Relaxed structures from a DFT study of an O vacancy near the interface of HfO2/SiO2 on Si(110)

They can include metastable forms and reference structures, such as a clean host or a free molecule. Learned potentials proposed many of the starting structures, and made any amorphous part.

A periodic cell (H4Hf34O129Si122, charge +2), relaxed in r2SCAN:
289
Lattice="10.8885 0 0 0 11.549 0 -0.6497 0.8591 35.8661" pbc="T T T"
Si 2.423 5.856 0.13
Si 6.741 7.982 0.239
Si 2.554 9.867 0.24
Si 6.783 3.961 0.312
Si 8.037 6.001 0.268
Si 1.199 7.91 0.296
Si 7.938 10.042 0.306
Si 1.242 0.237 0.518
Si 6.528 0.383 0.485
Si 2.599 2.143 0.46
Si 8.134 2.054 0.472
Si 1.127 3.953 0.516
Si 3.963 5.971 2.044
Si 5.388 4.074 2.245
Si 5.34 7.918 2.164
Si 3.922 9.812 2.203
Si 9.361 9.861 2.244
Si 9.365 5.988 2.26
Si 10.754 7.921 2.268
Si 5.222 0.215 2.374
Si 10.791 0.181 2.42
Si 9.464 2.11 2.383
Si 3.966 2.186 2.355
Si 10.724 4.067 2.428
Si 2.637 5.998 4.086
Si 6.659 7.906 4.147
Si 6.684 0.197 4.221
Si 8.028 2.13 4.235
Si 6.703 4.083 4.201
Si 8.048 6.009 4.202
Si 1.235 7.904 4.191
Si 2.613 9.808 4.186
Si 8.038 9.819 4.195
Si 1.289 0.198 4.276
Si 2.588 2.169 4.252
Si 1.252 4.101 4.282
Si -0.109 0.207 6.148
Si 5.334 0.214 6.138
Si 3.989 2.152 6.14
Si 5.341 4.079 6.117
Si 3.969 5.996 6.069
Si 9.415 6.006 6.129
Si -0.091 7.91 6.143
Si 5.335 7.908 6.092
Si 3.988 9.829 6.121
Si 9.415 9.826 6.128
Si 9.424 2.144 6.153
Si -0.111 4.085 6.203
Si 1.291 0.211 8.026
Si 6.707 4.073 8.043
Si 2.644 5.986 8.047
Si 8.059 6.006 8.046
Si 6.677 7.911 8.027
Si 6.699 0.221 8.056
Si 8.068 2.148 8.088
Si 2.638 2.15 8.062
Si 1.275 4.072 8.123
Si 1.293 7.923 8.06
Si 2.649 9.84 8.071
Si 8.044 9.829 8.058
Si 9.493 6.028 9.916
Si -0.107 11.746 9.886
Si 9.489 2.143 9.993
Si 3.974 2.159 10.005
Si 5.388 4.055 9.992
Si 3.993 5.959 10.007
Si -0.056 7.947 9.985
Si 5.325 7.911 9.96
Si 3.981 9.847 10.047
Si 9.429 9.839 9.974
Si 5.338 11.77 9.975
Si -0.082 4.097 10.065
Si 2.469 2.179 11.847
Si 6.953 4.057 11.787
Si 8.183 6.039 11.821
Si 6.776 7.911 11.802
Si 1.214 11.749 11.78
Si 6.745 11.783 11.85
Si 8.177 2.07 11.945
Si 1.325 7.906 11.91
Si 8.115 9.847 11.944
Si 2.634 5.984 11.965
Si 2.619 9.871 12.018
Si 1.141 4.093 12.112
Si 5.463 4.14 13.492
Si 5.279 0.456 13.644
Si 3.945 2.357 13.584
Si 5.479 8.065 13.719
Si -0.026 11.709 13.743
Si 9.39 6.034 13.83
Si 4.165 6.059 13.763
Si 0.032 7.833 13.843
Si 9.57 9.71 13.848
Si 4.187 9.97 13.827
Si 9.335 1.926 14.032
Si 10.527 4.002 14.092
O 1.292 11.803 14.796
H 6.034 0.655 14.899
H 8.401 6.21 14.935
O 6.457 8.437 15.011
O 3.363 2.807 15.107
O 5.714 4.003 15.177
O 3.558 5.524 15.246
O 0.909 7.959 15.277
O 8.878 9.384 15.34
O 8.392 1.557 15.416
O 4.039 9.831 15.494
O 0.253 4.115 15.662
Si 4.171 4.084 15.759
Si 7.412 9.254 16.001
O 7.104 10.83 16.378
Si 1.343 11.573 16.376
Si 7.716 0.744 16.625
Si 1.021 8.685 16.704
O 0.477 10.229 16.694
Si 3.576 9.993 17.01
O 0.663 1.269 17.129
O 2.795 11.422 17.057
Si -0.228 4.307 17.166
O 2.544 8.755 17.262
O 4.125 4.001 17.357
O 9.482 5.408 17.391
O 7.298 8.489 17.414
O 6.671 1.532 17.574
O 9.027 0.48 17.755
O 0.135 7.945 17.817
O 9.928 3.019 17.859
Si 10.319 1.502 18.101
O 1.022 4.77 18.089
O 4.645 10.012 18.25
O 7.087 5.748 18.701
Si 8.694 5.691 18.75
Si 6.602 1.776 19.191
Hf 3.878 3.917 19.249
O 8.98 7.279 19.159
Hf 6.838 7.814 19.19
Si 10.512 7.85 19.322
O -0.256 0.995 19.617
O 7.507 3.037 19.559
Hf 8.895 10.863 19.622
O 5.091 2.143 19.706
Si 1.158 5.22 19.657
O 4.81 7.945 19.742
Si 4.316 9.553 19.8
O 2.727 5.457 19.855
O 0.447 6.65 20.038
O 7.179 12.007 19.991
O 10.362 9.29 20.076
O 7.619 9.444 20.059
O 9.056 4.954 20.152
O 2.781 9.848 20.171
O 2.818 2.695 20.453
O 0.528 3.982 20.518
O 5.057 4.908 20.481
Hf 7.03 4.537 20.776
Hf 1.324 1.482 21.041
O 5.228 10.115 21.019
O 6.766 6.718 21.067
Hf 4.541 6.736 21.528
O 8.995 11.153 21.534
O 2.946 0.576 21.843
Hf 4.377 2.132 21.824
Hf 10.081 4.441 21.982
Hf 6.864 10.825 22.044
O 0.595 11.238 21.982
O 6.191 3.125 22.071
O 3.11 8.014 22.075
Hf 2.416 10.045 22.148
O 9.54 7.413 22.175
Hf 9.981 9.367 22.325
O 8.06 4.952 22.537
O 5.408 0.619 22.594
O 0.806 2.291 22.726
O 3.378 5.581 22.744
O 9.226 2.763 22.793
O 0.503 5.449 22.931
Hf 7.757 7.057 22.897
O 0.936 8.765 22.937
O 7.883 9.201 22.907
Hf 10.004 0.84 23.239
O 5.629 7.399 23.153
Hf 1.72 6.933 23.428
O 7.911 0.701 23.523
O 3.581 2.937 23.538
Hf 7.349 2.87 23.75
O 3.588 10.048 23.813
O 9.885 10.534 23.966
O 6.109 10.213 24.31
O 5.913 4.588 24.447
Hf 3.96 4.861 24.516
Hf 4.712 11.751 24.516
Hf 4.755 8.519 24.613
Hf 1.757 2.383 24.698
O 5.939 1.827 24.843
O 8.324 6.415 24.755
O 3.287 7.068 24.79
O 0.036 1.305 24.953
O 2.923 0.855 25.182
O 2.048 4.32 25.24
Hf 8.112 10.424 25.209
O 0.666 6.783 25.293
O 7.848 3.403 25.643
O 9.351 8.944 25.757
O 5.829 7.043 25.951
Hf 7.065 5.35 26.075
Hf 9.736 7.156 26.1
O 8.78 11.967 26.222
O 4.472 9.218 26.524
O 4.998 11.737 26.541
O 3.879 5.398 26.633
O 1.482 2.096 26.827
Hf 6.359 2.218 26.779
Hf 1.724 5.705 26.813
O 7.187 9.913 26.889
Hf -0.265 12.089 26.959
O 4.343 2.518 27.235
O 1.6 10.841 27.286
Hf 3.083 0.794 27.39
O 8.472 6.089 27.366
Hf 4.452 7.358 27.439
O 6.226 4.123 27.49
O 0.074 4.728 27.516
O 2.418 7.559 27.578
O -0.182 7.426 27.938
Hf 5.653 10.307 27.917
Hf 1.05 9.039 28.251
O 6.678 1.087 28.388
O 10.289 1.804 28.352
Hf 4.337 4.181 28.422
O 2.387 4.537 28.44
O 10.256 10.46 28.356
Hf 0.925 3.043 28.647
O 5.331 8.545 28.871
Hf 9.697 5.65 29.01
O 4.916 6.061 28.976
O 4.099 11.414 28.972
O 2.477 1.818 29.224
O 8.192 4.569 29.701
Si 9.509 10.586 29.81
O 7.967 11.077 29.811
Si 7.197 0.952 29.935
O 1.713 8.973 30.037
O 0.121 4.312 30.093
O 4.608 3.266 30.281
O 9.469 9.085 30.314
O 8.192 2.103 30.426
Hf 3.972 1.125 30.559
Hf 5.382 7.228 30.59
O 9.695 6.659 30.692
O -0.469 11.526 30.743
O 5.894 0.82 30.859
O 7.246 7.663 30.912
Si 8.105 3.623 31.004
Si 8.814 7.907 31.199
O 3.977 8.37 31.291
Si 2.382 8.446 31.445
O 0.447 2.275 31.582
O 4.896 5.579 31.637
Si 0.012 3.844 31.672
Si 5.16 4.008 31.686
O 6.743 3.765 31.842
O 1.793 6.984 31.818
O 9.331 3.925 32.038
Si -0.234 0.864 32.066
O 3.212 11.739 32.076
O 1.041 4.638 32.617
O 1.999 9.437 32.648
O 8.95 8.354 32.742
O 4.364 3.105 32.786
O 9.265 1.103 32.853
O 0.796 11.681 33.044
Si 1.265 6.182 33.119
Si 2.236 10.965 33.116
O -0.197 6.648 33.58
Si 9.581 7.698 34.065
Si 4.353 3.063 34.427
O 2.259 6.4 34.399
Si 8.991 1.157 34.452
O 2.73 10.931 34.661
O 8.173 2.498 34.869
O 2.814 3.079 34.909
O 5.136 4.412 34.901
O 8.444 6.885 34.868
H 5.179 8.809 34.92
O 8.225 11.333 34.866
O 5.047 1.694 34.965
O -0.608 8.845 34.964
O -0.46 1.278 35.145
H -0.467 4.637 35.241

A periodic cell (H4Hf34O129Si122, charge +2), relaxed in HSE06:
289
Lattice="10.8885 0 0 0 11.549 0 -0.6497 0.8591 35.8661" pbc="T T T"
Si 2.415 5.858 0.163
Si 8.034 6.007 0.305
Si 1.19 7.91 0.322
Si 6.739 7.988 0.27
Si 2.551 9.865 0.259
Si 7.932 10.05 0.335
Si 6.785 3.967 0.353
Si 1.245 0.237 0.548
Si 6.527 0.394 0.514
Si 2.601 2.146 0.489
Si 8.136 2.059 0.509
Si 1.128 3.953 0.551
Si 3.959 5.973 2.069
Si 5.335 7.919 2.188
Si 3.92 9.811 2.221
Si 5.381 4.075 2.273
Si 9.365 5.992 2.288
Si 10.747 7.927 2.29
Si 9.358 9.867 2.267
Si 5.216 0.216 2.397
Si 10.791 0.183 2.447
Si 9.466 2.112 2.416
Si 3.963 2.187 2.384
Si 10.721 4.07 2.457
Si 2.632 6 4.104
Si 6.679 0.197 4.238
Si 6.699 4.085 4.222
Si 8.042 6.011 4.22
Si 1.232 7.906 4.207
Si 6.654 7.907 4.164
Si 2.609 9.808 4.201
Si 8.032 9.821 4.211
Si 1.287 0.198 4.298
Si 8.021 2.131 4.256
Si 2.581 2.17 4.274
Si 1.25 4.103 4.306
Si 5.327 0.214 6.148
Si 5.334 4.079 6.13
Si 3.964 5.996 6.081
Si 9.41 6.006 6.141
Si 5.329 7.908 6.104
Si 3.984 9.829 6.131
Si 9.411 9.825 6.138
Si 10.771 0.207 6.162
Si 9.418 2.144 6.168
Si 3.985 2.152 6.154
Si 10.77 4.084 6.218
Si -0.098 7.91 6.153
Si 1.287 0.21 8.032
Si 6.701 4.072 8.05
Si 6.672 7.909 8.033
Si 6.693 0.22 8.06
Si 2.63 2.15 8.07
Si 8.06 2.147 8.097
Si 1.269 4.07 8.131
Si 2.635 5.984 8.052
Si 8.051 6.005 8.051
Si 1.288 7.922 8.064
Si 2.641 9.839 8.074
Si 8.037 9.827 8.062
Si 9.489 6.025 9.912
Si -0.113 11.745 9.885
Si 9.483 2.14 9.995
Si 3.966 2.157 10.008
Si 5.377 4.052 9.992
Si 3.984 5.956 10.008
Si -0.063 7.944 9.983
Si 5.313 7.909 9.957
Si 3.972 9.844 10.044
Si 9.425 9.836 9.97
Si 5.326 11.767 9.969
Si -0.09 4.094 10.068
Si 2.465 2.176 11.848
Si 6.947 4.054 11.776
Si 8.172 6.037 11.808
Si 6.768 7.907 11.791
Si 1.207 11.749 11.777
Si 6.733 11.776 11.837
Si 8.161 2.064 11.936
Si 1.318 7.901 11.903
Si 8.103 9.843 11.928
Si 2.624 5.978 11.961
Si 2.606 9.868 12.007
Si 1.134 4.088 12.109
Si 5.461 4.141 13.482
Si 5.272 0.446 13.631
Si 3.95 2.358 13.58
Si 5.468 8.064 13.703
Si -0.046 11.702 13.727
Si 9.378 6.024 13.81
Si 4.161 6.054 13.751
Si 0.015 7.824 13.828
Si 9.553 9.699 13.827
Si 4.172 9.965 13.809
Si 9.317 1.918 14.019
Si 10.511 3.995 14.074
O 1.263 11.801 14.784
H 6.034 0.62 14.884
H 8.395 6.195 14.919
O 6.435 8.444 14.995
O 3.376 2.81 15.1
O 5.716 4.012 15.163
O 3.565 5.524 15.235
O 0.88 7.947 15.264
O 8.855 9.373 15.31
O 8.384 1.546 15.408
O 4.012 9.82 15.471
O 0.222 4.113 15.647
Si 4.178 4.088 15.751
Si 7.398 9.246 15.985
O 7.111 10.823 16.376
Si 1.33 11.561 16.358
Si 7.718 0.736 16.621
Si 1.003 8.676 16.685
O 0.466 10.219 16.67
Si 3.557 9.976 16.988
O 2.78 11.405 17.033
O 0.665 1.255 17.123
Si -0.253 4.3 17.151
O 2.525 8.742 17.238
O 4.128 4.003 17.348
O 9.451 5.389 17.384
O 7.278 8.47 17.389
O 6.677 1.519 17.577
O 9.031 0.475 17.746
O 9.921 3.004 17.841
O 0.12 7.95 17.807
Si 10.322 1.495 18.088
O 0.99 4.763 18.075
O 4.619 9.998 18.23
Si 8.681 5.684 18.746
O 7.076 5.751 18.704
O 8.971 7.273 19.144
Si 6.604 1.778 19.19
Hf 3.876 3.91 19.239
Hf 6.836 7.82 19.173
Si 10.502 7.845 19.31
O 7.488 3.053 19.546
O -0.251 0.992 19.603
Si 1.139 5.21 19.639
Hf 8.908 10.87 19.614
O 5.092 2.14 19.706
O 4.811 7.957 19.745
O 2.708 5.436 19.823
Si 4.318 9.563 19.792
O 0.437 6.644 20.016
O 7.631 9.454 20.007
O 7.197 12.025 19.998
O 9.043 4.954 20.147
O 10.356 9.28 20.068
O 2.792 9.858 20.185
O 2.82 2.682 20.447
O 0.513 3.986 20.516
O 5.04 4.912 20.482
Hf 7.015 4.545 20.77
Hf 1.326 1.47 21.042
O 5.253 10.138 20.983
O 6.752 6.724 21.063
Hf 4.54 6.746 21.527
O 8.998 11.152 21.528
Hf 4.374 2.128 21.826
O 2.942 0.576 21.852
Hf 10.071 4.454 21.983
Hf 6.872 10.845 22.03
O 0.593 11.233 21.979
O 6.188 3.126 22.07
O 3.111 8.02 22.084
O 9.539 7.418 22.188
Hf 2.416 10.044 22.158
Hf 9.977 9.37 22.32
O 8.053 4.962 22.523
O 5.402 0.616 22.605
O 0.803 2.272 22.725
O 3.375 5.592 22.743
O 9.231 2.781 22.826
O 0.5 5.455 22.923
Hf 7.751 7.063 22.889
O 0.935 8.767 22.936
O 7.868 9.204 22.868
O 5.626 7.396 23.154
Hf 10 0.844 23.25
Hf 1.717 6.935 23.427
O 7.907 0.712 23.512
O 3.575 2.944 23.532
Hf 7.337 2.867 23.754
O 3.596 10.046 23.819
O 9.868 10.532 23.956
O 6.113 10.204 24.329
O 5.905 4.586 24.455
Hf 3.953 4.87 24.515
Hf 4.721 11.74 24.529
Hf 4.758 8.512 24.618
Hf 1.764 2.378 24.697
O 8.31 6.424 24.753
O 3.284 7.063 24.79
O 5.942 1.818 24.855
O 0.056 1.288 24.955
O 2.938 0.864 25.192
O 2.055 4.316 25.242
Hf 8.114 10.421 25.226
O 0.664 6.772 25.296
O 7.829 3.406 25.649
O 9.34 8.936 25.75
O 5.816 7.041 25.956
Hf 7.06 5.351 26.071
Hf 9.734 7.152 26.097
O 8.81 11.954 26.216
O 4.47 9.212 26.53
O 3.871 5.4 26.644
O 4.994 11.741 26.557
O 1.485 2.094 26.833
Hf 6.345 2.233 26.79
Hf 1.725 5.705 26.817
O 7.186 9.93 26.907
Hf -0.247 12.089 26.971
O 4.342 2.521 27.264
O 1.598 10.843 27.299
Hf 3.085 0.802 27.4
O 8.48 6.081 27.357
Hf 4.443 7.355 27.448
O 6.21 4.139 27.492
O 0.078 4.735 27.531
O 2.41 7.556 27.583
O -0.19 7.436 27.932
Hf 5.639 10.3 27.919
Hf 1.045 9.04 28.266
O 6.697 1.124 28.397
O 10.301 1.81 28.355
Hf 4.334 4.19 28.442
O 2.386 4.537 28.444
O 10.271 10.468 28.396
Hf 0.925 3.05 28.654
O 5.317 8.544 28.879
Hf 9.692 5.656 29.015
O 4.901 6.071 28.992
O 4.101 11.418 28.977
O 2.478 1.819 29.232
O 8.194 4.572 29.706
Si 9.515 10.608 29.844
O 7.979 11.103 29.818
Si 7.203 0.97 29.942
O 1.71 8.956 30.048
O 0.119 4.32 30.104
O 4.593 3.275 30.311
O 9.462 9.117 30.368
O 8.189 2.117 30.452
Hf 3.973 1.127 30.566
Hf 5.373 7.241 30.605
O 9.665 6.684 30.68
O -0.47 11.549 30.777
O 5.894 0.826 30.853
O 7.23 7.697 30.93
Si 8.102 3.639 31.014
Si 8.797 7.924 31.22
O 3.966 8.371 31.309
Si 2.375 8.457 31.465
O 0.437 2.296 31.611
O 4.895 5.59 31.646
Si 0.005 3.862 31.685
Si 5.156 4.023 31.708
O 6.74 3.788 31.843
O 1.779 7.008 31.864
O 9.326 3.949 32.045
Si -0.234 0.886 32.099
O 3.224 11.762 32.1
O 1.033 4.656 32.628
O 1.999 9.47 32.646
O 4.377 3.134 32.825
O 8.936 8.334 32.77
O 9.271 1.115 32.893
Si 2.244 10.987 33.132
O 0.81 11.713 33.064
Si 1.254 6.191 33.154
O -0.209 6.639 33.618
Si 9.57 7.691 34.095
O 2.245 6.405 34.434
Si 8.99 1.16 34.489
Si 4.362 3.082 34.463
O 2.722 10.927 34.68
O 8.184 2.502 34.915
O 2.826 3.092 34.949
O 5.143 4.426 34.943
O 8.432 6.889 34.902
H 5.188 8.813 34.945
O 8.212 11.342 34.894
O 5.054 1.714 34.996
O -0.612 8.835 34.989
O -0.463 1.261 35.184
H -0.463 4.64 35.276

A periodic cell (H4Hf34O129Si122, charge +1, net moment 1 μB), relaxed in HSE06:
289
Lattice="10.8885 0 0 0 11.549 0 -0.6497 0.8591 35.8661" pbc="T T T"
Si 2.4 5.853 0.163
Si 2.54 9.85 0.25
Si 8.02 5.992 0.291
Si 1.17 7.901 0.32
Si 6.719 7.969 0.261
Si 7.911 10.032 0.331
Si 6.769 3.953 0.352
Si 6.508 0.375 0.517
Si 8.115 2.042 0.51
Si 2.588 2.129 0.476
Si 1.117 3.938 0.536
Si 1.234 0.219 0.553
Si 3.938 5.957 2.067
Si 5.316 7.9 2.178
Si 3.899 9.791 2.215
Si 5.362 4.06 2.269
Si 9.349 5.972 2.275
Si 10.729 7.91 2.286
Si 9.34 9.848 2.26
Si 5.193 0.197 2.395
Si 10.777 0.162 2.447
Si 9.453 2.091 2.409
Si 3.945 2.17 2.375
Si 10.707 4.051 2.442
Si 2.61 5.979 4.098
Si 6.636 7.885 4.149
Si 6.659 0.176 4.231
Si 8.002 2.111 4.245
Si 6.679 4.064 4.215
Si 8.024 5.988 4.207
Si 1.21 7.884 4.202
Si 2.588 9.785 4.192
Si 8.011 9.799 4.201
Si 1.269 0.176 4.293
Si 2.561 2.149 4.263
Si 1.228 4.081 4.295
Si 5.305 0.19 6.139
Si 10.747 0.184 6.147
Si 3.963 2.128 6.143
Si 5.31 4.055 6.121
Si 3.941 5.971 6.073
Si 9.387 5.98 6.129
Si 5.307 7.882 6.084
Si 10.768 7.885 6.145
Si 3.963 9.803 6.117
Si 9.388 9.801 6.128
Si 9.394 2.12 6.157
Si 10.747 4.059 6.206
Si 6.673 4.045 8.04
Si 2.611 5.954 8.043
Si 8.026 5.975 8.036
Si 6.647 7.88 8.008
Si 8.011 9.799 8.048
Si 1.263 11.733 8.01
Si 6.668 0.193 8.052
Si 2.606 2.123 8.057
Si 8.032 2.122 8.082
Si 1.243 4.041 8.119
Si 1.263 7.893 8.056
Si 2.617 9.812 8.056
Si -0.151 11.719 9.846
Si 9.46 5.991 9.898
Si 5.281 7.875 9.921
Si 3.94 2.128 9.997
Si 9.452 2.114 9.977
Si 5.355 4.02 9.985
Si 3.957 5.921 9.998
Si -0.093 7.91 9.97
Si 3.945 9.814 10.022
Si 9.395 9.805 9.955
Si 5.302 11.738 9.962
Si -0.114 4.063 10.056
Si 6.731 7.868 11.748
Si 1.171 11.723 11.725
Si 2.438 2.144 11.835
Si 6.923 4.015 11.773
Si 8.14 6.003 11.792
Si 6.707 11.746 11.832
Si 8.149 2.029 11.928
Si 1.289 7.861 11.886
Si 8.063 9.803 11.905
Si 2.603 5.943 11.955
Si 2.558 9.837 11.964
Si 1.108 4.058 12.1
Si 5.433 4.101 13.481
Si 5.233 0.397 13.618
Si 3.923 2.32 13.572
Si 5.42 8.045 13.646
Si -0.073 11.645 13.672
Si 4.14 6.016 13.752
Si 9.346 5.993 13.794
Si -0.013 7.79 13.813
Si 9.515 9.655 13.795
Si 4.107 9.929 13.762
Si 9.309 1.878 14.015
Si 10.491 3.971 14.074
O 1.287 11.665 14.664
H 5.979 0.519 14.886
H 8.364 6.165 14.903
O 6.423 8.503 14.868
O 3.343 2.776 15.082
O 5.684 3.963 15.155
O 3.548 5.482 15.232
O 0.844 7.93 15.245
O 8.842 9.328 15.283
O 8.334 1.499 15.354
O 3.941 9.76 15.414
O 0.215 4.14 15.626
Si 4.15 4.042 15.764
Si 7.373 9.201 15.947
Si 1.316 11.53 16.256
O 7.122 10.774 16.378
Si 7.721 0.698 16.611
O 0.433 10.214 16.631
Si 0.962 8.665 16.669
O 0.624 1.288 16.867
Si 3.519 9.956 16.942
O 2.752 11.392 16.957
Si -0.24 4.309 17.146
O 2.483 8.732 17.219
O 7.196 8.305 17.258
O 4.098 3.941 17.352
O 9.467 5.389 17.397
O 6.69 1.493 17.561
O 9.071 0.477 17.661
O 9.951 2.994 17.807
O 0.082 7.947 17.789
Si 10.385 1.482 17.966
O 1.008 4.751 18.064
O 4.597 9.995 18.151
O 7.115 5.743 18.714
Si 8.717 5.661 18.783
Hf 6.863 7.829 19.125
Si 6.636 1.797 19.175
O 8.994 7.256 19.178
Hf 3.919 3.888 19.273
Si 10.525 7.83 19.319
O -0.091 0.916 19.419
O 7.456 3.122 19.48
Hf 9.083 10.885 19.532
Si 1.167 5.179 19.637
O 7.747 9.516 19.645
O 5.124 2.099 19.727
O 2.734 5.422 19.797
O 4.849 8.026 19.755
Si 4.374 9.642 19.751
O 7.337 0.546 19.969
O 0.468 6.62 19.991
O 10.439 9.268 20.069
O 9.096 4.92 20.171
O 2.873 9.952 20.221
O 2.858 2.702 20.487
O 0.57 3.929 20.505
O 5.066 4.958 20.473
Hf 7.04 4.576 20.777
O 5.4 10.292 20.796
O 6.778 6.755 21.035
Hf 1.227 1.573 21.096
O 9.092 11.169 21.434
Hf 4.545 6.786 21.515
O 2.894 0.649 21.949
Hf 4.364 2.111 21.872
Hf 6.976 11.027 21.881
O 3.085 8.047 22.045
O 0.615 11.266 22.045
O 6.2 3.161 22.064
Hf 10.165 4.346 22.056
Hf 2.446 10.129 22.189
O 9.619 7.521 22.298
Hf 10.003 9.476 22.349
O 8.111 4.981 22.518
O 7.762 9.238 22.549
O 5.387 0.574 22.643
O 3.393 5.628 22.739
O 0.915 2.448 22.843
O 0.542 5.525 22.839
Hf 7.785 7.153 22.815
O 0.972 8.876 23.03
O 5.627 7.427 23.143
O 7.882 0.988 23.167
Hf 9.977 0.976 23.203
O 9.38 2.984 23.342
Hf 1.733 7.006 23.401
O 3.647 2.98 23.588
Hf 7.363 2.982 23.757
O 3.728 10.059 23.802
O 9.602 10.609 23.928
O 5.908 4.664 24.464
Hf 3.944 4.894 24.507
Hf 4.822 8.515 24.643
O 6.251 10.17 24.585
Hf 4.863 11.719 24.601
Hf 1.832 2.35 24.716
O 8.256 6.667 24.771
O 3.29 7.115 24.781
O 0.189 1.144 24.944
O 6.055 1.818 24.876
O 3.075 0.867 25.256
O 2.058 4.312 25.263
O 0.645 6.758 25.291
Hf 8.18 10.393 25.513
O 7.813 3.516 25.713
O 5.794 7.098 26.005
O 9.621 9.096 25.965
Hf 7.066 5.434 26.066
Hf 9.761 7.223 26.095
O 8.824 12.039 26.264
O 4.467 9.242 26.586
O 3.836 5.441 26.66
O 5.122 11.789 26.66
Hf 6.384 2.355 26.808
Hf 1.697 5.698 26.812
O 1.518 2.08 26.871
Hf -0.166 12.106 26.968
O 7.302 9.872 27.209
O 4.354 2.575 27.254
O 8.517 6.123 27.341
O 1.654 10.864 27.342
Hf 3.161 0.835 27.427
O 6.16 4.285 27.486
O 0.072 4.692 27.546
Hf 4.394 7.358 27.478
O 2.384 7.584 27.559
O -0.154 7.392 27.949
Hf 5.603 10.25 27.969
Hf 1.039 9.058 28.251
O 10.352 1.792 28.391
O 10.304 10.495 28.423
O 6.815 1.486 28.494
Hf 4.314 4.216 28.454
O 2.371 4.572 28.466
Hf 0.943 3.056 28.682
Hf 9.709 5.674 28.998
O 5.234 8.538 28.952
O 4.183 11.459 29.038
O 4.823 6.096 29.054
O 2.546 1.863 29.265
O 8.199 4.618 29.736
Si 9.517 10.663 29.847
O 8.018 11.248 29.798
Si 7.271 1.119 29.994
O 1.714 8.968 30.035
O 0.128 4.351 30.122
O 4.623 3.327 30.334
O 9.355 9.178 30.365
Hf 4.033 1.179 30.607
O 8.28 2.192 30.618
O 9.664 6.738 30.652
Hf 5.325 7.258 30.654
O -0.433 11.535 30.823
O 5.957 0.921 30.897
O 7.194 7.681 30.968
Si 8.129 3.735 31.078
Si 8.765 7.945 31.206
O 3.947 8.417 31.387
Si 2.352 8.502 31.47
O 0.409 2.337 31.624
Si 0.014 3.912 31.7
Si 5.161 4.065 31.733
O 4.84 5.621 31.723
O 6.753 3.892 31.891
O 1.757 7.054 31.878
Si -0.226 0.915 32.115
O 9.352 4.074 32.107
O 3.265 11.785 32.129
O 1.074 4.678 32.638
O 1.932 9.531 32.625
O 4.395 3.119 32.824
O 8.938 8.333 32.764
O 9.276 1.106 32.915
Si 2.251 11.027 33.134
O 0.847 11.81 33.106
Si 1.264 6.214 33.158
O -0.203 6.637 33.645
Si 9.559 7.685 34.085
O 2.253 6.425 34.443
Si 8.966 1.145 34.495
Si 4.353 3.062 34.456
O 2.727 10.912 34.687
O 8.151 2.486 34.914
O 2.814 3.07 34.938
O 8.417 6.879 34.89
H 5.171 8.796 34.934
O 8.182 11.326 34.889
O 5.04 1.695 35
O 5.123 4.408 34.952
O 10.249 8.829 34.998
O -0.507 1.248 35.225
H -0.477 4.622 35.265
